Relaxed structures: amorphous Ge19As13Se47.6S20.4

A learned potential made each cell by melting and quenching, and set its density. DFT then relaxed only the atoms.

A cell of the glass (As10Ge15S16Se37), relaxed in r2SCAN-D3:
78
Lattice="13.46 0 0 0 13.46 0 0 0 13.46" pbc="T T T"
S 3.406 7.734 0.116
As 10.162 11.497 0.642
Se 11.421 0.027 0.772
Se 6.356 5.941 0.813
As 0.345 12.869 0.78
As 6.228 11.984 0.908
Ge 1.818 2.695 0.965
Ge 3.993 5.761 1.075
Se 0.14 4.34 1.151
Se 1.557 8.236 1.193
Se 3.824 11.61 1.207
S 8.461 2.925 1.948
As 11.373 9.801 2.04
Ge 6.733 1.494 2.082
Se 9.363 8.502 2.44
S 10.907 5.356 2.523
Ge 6.987 4.49 2.582
As 12.179 3.487 2.867
Se 0.464 0.433 3.016
Se 2.489 1.584 2.959
Se 6.95 12.841 3.085
Se 5.3 2.983 3.297
Se 3.224 5.774 3.302
As 2.591 8.17 3.353
S 0.547 8.099 4.323
Se 11.326 10.824 4.254
Se 7.643 5.896 4.386
Ge 9.944 5.37 4.521
Ge 9.88 9.014 4.707
Se 0.059 4.145 4.824
S 9.967 3.336 5.461
Se 10.82 7.114 5.869
S 12.248 0.672 6.024
Ge 12.053 2.907 6.144
Se 1.033 11.51 6.073
S 8.384 9.787 6.218
Ge 1.046 9.142 6.25
Se 4.576 12.925 6.516
Se 4.451 4.767 6.717
Se 3.189 8.372 6.822
Se 8.714 13.318 6.935
S 6.988 2.37 7.194
Se 9.798 11.178 7.159
Se 3.253 2.85 7.284
Se 5.705 11.198 7.664
Ge 5.069 1.378 7.798
Se 12.797 8.73 7.85
Ge 12.559 0.832 8.225
Se 8.547 5.461 8.177
As 1.853 11.702 8.315
S 12.394 3.067 8.352
S 1.183 0.321 8.889
Ge 7.499 3.532 9.046
Ge 4.644 5.531 8.965
S 5.465 7.608 9.101
Ge 9.132 0.19 9.254
As 3.296 8.277 9.273
Se 0.17 10.245 9.537
S 11.303 13.07 9.597
Se 2.511 6.032 9.825
Ge 5.994 12.074 9.86
Se 4.985 0.736 10.067
Se 11.97 6.006 10.097
Ge 9.481 6.186 10.241
Se 9.199 8.535 10.164
S 5.694 4.064 10.272
Se 8.952 2.279 10.408
S 8.139 12.031 10.485
Se 5.104 10.545 11.434
Se 12.553 7.672 11.575
Se 1.385 10.956 11.975
Se 9.059 5.096 12.157
As 10.363 8.617 12.24
S 11.135 10.729 12.177
As 3.424 12.113 12.325
S 1.241 1.048 12.988
Se 3.542 3.783 13.255
Se 6.23 0.738 13.37

A cell of the glass (As10Ge15S16Se38), relaxed in r2SCAN-D3:
79
Lattice="13.5226 0 0 0 13.5226 0 0 0 13.5226" pbc="T T T"
Ge 12.739 7.986 0.067
Ge 1.916 9.295 0.136
Ge 4.804 10.182 0.559
Se 2.789 11.425 0.642
Se 10.582 8.379 0.924
S 12.313 11.502 1.192
Se 8.989 11.635 1.299
Ge 12.515 0.169 1.523
Se 1.142 4.69 1.589
Se 8.841 3.007 1.67
S 0.765 8.138 1.657
Se 1.175 0.884 1.957
Se 4.845 3.834 1.953
Se 10.414 4.648 2.023
Se 6.112 0.343 2.253
Se 5.744 9.846 2.692
Ge 7.151 11.762 2.753
As 0.36 2.921 3.047
As 10.84 11.557 2.952
Ge 2.971 4.686 3.07
S 11.2 0.266 3.309
Se 7.155 6.244 3.571
As 6.485 3.907 3.762
S 3.282 6.75 3.915
Se 5.181 0.753 4.377
Se 13.291 9.848 4.435
S 2.076 3.207 4.492
S 12.476 6.197 4.852
Ge 5.255 6.447 4.949
Se 7.953 11.718 4.988
Se 9.025 1.902 5.424
Ge 7.198 0.376 5.553
S 5.243 4.303 5.633
Se 1.37 12.848 5.846
As 0.489 7.422 6.004
S 11.255 5.476 6.337
Ge 13.301 11.156 6.276
Se 5.74 8.154 6.466
Se 12.752 2.151 6.554
Se 11.185 12.175 6.992
As 3.538 8.962 7.095
Se 1.283 5.446 7.423
Ge 12.782 4.296 7.532
Ge 1.012 0.91 7.55
Ge 8.602 2.017 7.745
Se 3.069 2.073 7.689
Se 6.65 0.677 7.836
Se 12.572 8.199 7.796
Se 10.042 10.302 7.867
Se 4.424 10.902 8.194
Se 0.466 10.004 8.269
S 8.635 4.162 8.381
S 10.12 1.259 9.225
Se 3.234 7.81 9.223
Se 8.494 11.316 9.322
S 12.164 4.415 9.69
Se 0.585 13.444 9.682
Ge 10.213 3.406 9.777
Ge 3.389 1.945 10.041
Se 6.458 8.339 10.331
As 4.391 9.636 10.278
Se 4.506 4.045 10.393
S 10.488 8.69 10.626
Se 4.826 0.279 10.932
Se 1.219 1.767 10.982
As 6.713 1.839 10.999
Se 9.171 7.032 11.026
As 9.441 10.592 11.441
S 9.415 3.79 11.843
Se 0.273 9.321 11.951
S 5.658 3.458 12.172
As 7.501 9.212 12.314
S 6.219 11.103 12.628
Se 7.847 0.476 12.675
S 12.301 5.962 12.766
Se 11.917 1.499 13.14
Ge 9.617 1.985 13.17
Se 3.941 8.098 13.311
As 10.193 6.175 13.49

A cell of the glass (As10Ge15S16Se37), relaxed in r2SCAN-D3:
78
Lattice="13.46 0 0 0 13.46 0 0 0 13.46" pbc="T T T"
Se 5.815 6.718 0.433
Ge 4.633 10.825 1.08
Se 12.488 6.019 1.571
Se 0.269 9.438 1.616
S 10.236 10.585 1.552
Ge 0.928 4.637 1.669
As 9.83 8.372 1.869
S 8.583 5.48 2.03
Se 2.432 6.441 2.355
S 4.334 9.1 2.426
Se 4.799 12.844 2.35
Ge 6.831 6.785 2.548
Se 4.335 3.12 2.714
Ge 12.034 10.586 2.839
As 2.443 1.588 2.928
S 10.804 2.683 2.888
As 8.553 2.372 2.991
As 0.197 7.559 3.064
Se 7.781 8.858 3.09
S 12.364 12.747 3.249
Se 0.563 3.071 3.336
Se 8.48 0.032 3.616
Ge 3.815 5.071 3.934
S 5.686 6.166 4.403
Se 5.397 11.886 4.415
Ge 10.566 13.003 4.582
Ge 4.343 9.697 4.675
S 1.974 9.994 4.693
Se 11.663 9.46 4.902
Ge 10.659 3.094 5.084
Se 8.392 3.667 5.07
Se 2.418 0.757 5.166
Se 9.901 10.895 5.507
Se 2.629 4.835 5.93
Se 11.975 4.795 6.148
Se 11.089 1.091 6.292
Se 5.557 2.327 6.536
Ge 3.216 2.571 6.452
Se 0.185 12.021 6.728
Ge 1.676 10.172 6.868
Se 10.298 6.135 7.027
Se 0.542 8.26 7.712
S 0.319 1.893 7.92
As 3.875 10.653 7.949
Se 5.483 3.907 8.302
As 7.152 5.702 8.351
S 12.467 11.973 8.581
Se 2.328 2.478 8.668
Se 9.359 4.904 8.853
Se 4.399 8.58 9.063
Ge 12.988 0.49 9.483
Se 2.905 12.12 9.534
As 4.822 0.109 9.939
Se 0.535 9.016 9.932
Se 6.706 12.056 9.901
Se 10.822 1.314 9.97
S 7.59 2.399 10.349
S 2.437 5.825 10.361
Se 12.826 4.288 10.458
Ge 2.609 8.062 10.499
Se 6.252 5.867 10.573
As 5.787 3.445 11.21
S 0.872 0.603 11.32
Ge 11.691 2.639 11.712
As 0.791 5.636 11.893
Ge 6.613 12.38 12.246
S 4.79 0.223 12.255
Ge 8.278 2.13 12.463
Se 2.83 8.484 12.838
Se 2.843 10.843 12.932
Se 12.927 1.049 12.968
Se 9.245 8.056 13.031
S 10.068 3.345 13.059
Se 1.898 3.884 13.14
Se 8.552 13.392 13.198
As 8.069 5.944 13.283
S 6.597 3.252 13.379
S 6.528 10.475 13.376

A cell of the glass (As10Ge15S16Se37), relaxed in r2SCAN-D3:
78
Lattice="13.46 0 0 0 13.46 0 0 0 13.46" pbc="T T T"
S 3.519 0.199 0.01
S 8.597 9.05 0.171
Se 12.769 3.661 0.337
As 1.397 0.665 0.66
S 6.502 13.235 0.685
As 12.164 11.711 0.759
Se 12.296 9.304 0.972
Se 1.053 11.782 1.195
Se 6.546 4.107 1.264
As 8.409 7.216 1.532
As 4.767 0.743 1.856
Ge 9.834 0.344 2.028
S 2.833 7.703 2.225
Se 7.9 12.394 2.153
S 3.402 5.743 2.385
S 6.422 7.83 2.457
Ge 5.651 5.759 2.706
S 11.444 12.483 2.803
Se 4.204 12.361 3.346
Se 9.618 2.293 3.379
Se 9.861 7.767 3.401
Se 10.009 5.503 3.92
Se 2.357 0.013 4.174
Ge 1.811 7.792 4.224
S 0.045 6.422 4.265
Se 1.127 10.017 4.524
Se 6.054 4.724 4.847
Ge 8.276 5.158 5.545
Ge 9.164 1.5 5.573
Se 11.551 10.033 5.586
Se 3.546 7.191 5.679
Se 7.374 13.427 5.717
Se 3.267 1.2 6.076
S 6.418 9.098 6.067
As 4.203 9.454 6.248
As 1.185 2.38 6.33
Ge 0.296 5.795 6.405
Se 11.123 0.569 6.535
Se 2.298 4.508 6.499
S 8.705 3.32 6.807
As 0.17 9.86 6.769
Se 11.926 4.347 6.969
S 8.651 6.766 7.081
Se 9.892 10.194 7.225
As 6.561 7.471 7.629
Se 0.329 7.7 7.836
Ge 6.997 0.052 8.056
Ge 10.342 12.367 8.068
Se 5.061 12.177 8.174
S 3.81 8.922 8.434
Se 0.968 1.845 8.668
Se 6.223 2.223 8.707
Ge 12.715 3.438 9.055
S 12.248 12.472 9.231
S 8.646 12.898 9.431
Se 7.338 8.865 9.5
Ge 5.354 10.162 9.451
Se 3.641 5.003 9.86
S 0.063 5.208 10.157
Se 10.871 2.632 10.329
Se 0.991 9.957 10.382
Se 10.885 9.362 10.603
Se 5.12 1.411 10.686
Se 2.575 11.712 10.68
As 12.447 11.124 11.065
Ge 4.731 3.604 11.464
Se 4.411 10.627 11.609
Se 0.37 0.596 11.899
Ge 2.972 5.696 12.06
Ge 12.845 5.471 12.248
Ge 11.938 1.981 12.356
As 6.479 5.149 12.511
Se 4.934 6.933 12.721
Se 10.655 6.246 12.754
Se 1.12 6.973 12.803
Ge 10.655 8.613 12.842
S 3.045 3.639 12.95
Se 9.928 0.916 13.166

A cell of the glass (As10Ge15S16Se38), relaxed in r2SCAN-D3:
79
Lattice="13.5226 0 0 0 13.5226 0 0 0 13.5226" pbc="T T T"
Ge 6.584 6.522 0.09
As 10.798 12.932 0.296
Se 7.914 8.431 0.532
S 7.84 4.783 0.676
S 7.048 11.82 0.863
Se 5.864 1.659 1.02
Ge 6.086 9.824 1.037
S 1.03 8.024 1.052
Se 4.487 6.423 1.161
Ge 13.494 10.021 1.201
S 9.868 1.177 1.407
As 5.568 13.032 2.038
S 1.521 11.347 2.15
Se 0.305 13.241 2.415
S 11.708 9.817 2.527
Ge 8.383 5.376 2.808
Se 11.911 5.69 2.858
Se 10.036 7.036 3.117
Se 9.271 13.418 3.142
Se 12.96 2.611 3.153
Ge 5.13 7.268 3.232
S 5.511 9.499 3.177
Se 7.1 0.409 3.754
Se 9.166 3.386 3.79
Se 2.242 5.149 3.793
Se 2.774 1.62 4.126
S 6.697 5.982 4.184
As 11.778 11.312 4.261
As 11.429 3.977 4.491
As 0.499 0.967 4.591
Se 3.183 7.13 4.608
As 2.95 3.606 5.501
S 10.19 10.173 5.467
Se 0.091 10.561 5.688
Se 12.281 6.991 6.27
Se 4.551 11.863 6.32
Se 0.855 3.532 6.739
Ge 11.872 9.301 6.664
As 9.153 13.456 6.681
Se 11.104 1.425 6.843
S 6.502 11.027 6.891
Se 7.597 1.776 7.033
S 9.21 4.906 7.356
As 4.523 0.367 7.701
Se 2.134 0.137 7.945
Ge 9.508 2.795 7.974
Ge 10.919 6.213 8.044
Ge 1.869 2.41 8.596
S 9.176 12.359 8.646
Se 9.712 8.062 8.919
Se 11.548 9.51 9.002
Ge 5.909 10.796 9.056
Se 3.848 3.612 9.194
Se 4.224 9.12 9.309
Se 12.274 5.046 9.553
Se 12.578 13.067 9.626
Se 5.394 12.998 9.751
Ge 10.293 0.037 10.162
Se 9.656 2.331 10.289
Se 0.709 2.671 10.639
Se 7.437 10.018 10.682
Ge 2.484 4.195 11.093
Se 2.053 6.564 11.177
Ge 5.542 8.693 11.229
As 10.794 5.643 11.383
S 6.08 6.508 11.434
Se 2.253 12.608 11.472
Ge 13.435 12.691 11.811
S 9.451 12.639 11.989
S 11.877 7.45 12.152
As 4.506 1.555 12.543
Se 12.68 10.543 12.53
Ge 0.341 6.716 12.852
Se 4.31 9.668 12.999
S 12.474 0.741 13.057
Se 3.541 3.687 13.128
Se 11.309 4.16 13.165
Se 0.092 4.42 13.506
Se 3.049 13.438 13.506

A cell of the glass (As10Ge15S16Se37), relaxed in r2SCAN-D3:
78
Lattice="13.46 0 0 0 13.46 0 0 0 13.46" pbc="T T T"
Se 0.028 5.473 0.217
As 0.306 3.058 0.5
Ge 6.5 8.183 0.721
S 2.065 8.316 0.677
Se 3.386 12.642 0.681
As 8.056 0.999 0.968
Ge 7.162 11.091 1.139
S 10.74 2.646 1.543
As 1.399 11.563 1.49
S 8.19 9.193 1.749
As 1.539 6.359 1.862
Se 9.106 6.083 2.044
Se 5.008 6.882 1.996
Se 2.592 9.659 2.364
Se 4.265 1.837 2.77
Se 6.708 12.541 2.786
Se 0.526 3.17 2.901
Ge 9.607 4.074 2.896
S 0.027 7.128 3.336
Se 6.474 5.582 3.398
Se 7.566 2.85 3.514
Ge 2.089 1.486 3.56
Se 1.136 12.712 3.619
S 4.43 11.698 4.602
Se 8.63 1.076 4.739
S 10.738 4.24 4.835
Se 4.555 5.042 4.877
As 1.657 7.531 4.861
As 4.709 2.622 5.018
Se 12.197 0.67 5.598
Ge 10.421 2.256 5.73
Se 2.564 10.99 5.725
Se 2.472 1.992 5.82
Se 1.619 5.481 6.222
Se 7.569 7.405 6.287
Se 7.732 11.124 6.294
Se 0.26 8.813 6.384
Ge 5.379 11.322 6.575
Se 3.918 9.567 7.216
Se 7.373 3.685 7.35
Ge 0.365 6.821 7.641
Ge 8.12 9.273 7.688
Ge 12.055 0.96 7.925
S 11.833 5.827 7.883
S 10.351 9.32 7.896
S 10.447 2.486 7.984
Ge 7.109 5.914 8.015
S 4.813 12.996 7.98
S 0.526 1.572 8.869
S 5.249 6.704 8.867
Ge 10.847 7.451 8.973
As 6.345 2.368 9.205
Se 2.957 3.85 9.231
S 1.664 11.442 9.242
Se 11.637 12.461 9.192
Se 1.327 7.33 9.73
Se 6.968 9.642 9.75
As 3.847 11.885 9.733
Se 8.936 6.179 9.794
Ge 0.332 13.077 9.928
Se 8.15 0.998 10.067
Ge 4.621 5.106 10.292
Se 3.653 0.71 10.619
As 1.527 5.121 10.774
Se 6.501 3.906 11.022
Se 11.895 7.992 11.029
Ge 8.139 8.069 11.105
As 6.693 13.213 11.605
Se 10.052 9.275 11.802
Se 3.376 5.992 12.074
Se 0.106 13.367 12.259
S 7.026 6.786 12.516
Ge 2.34 0.614 12.606
Se 8.618 12.355 12.943
S 6.13 1.221 13.217
S 2.448 2.768 13.211
Se 5.474 10.079 13.218
Se 9.376 2.699 13.26
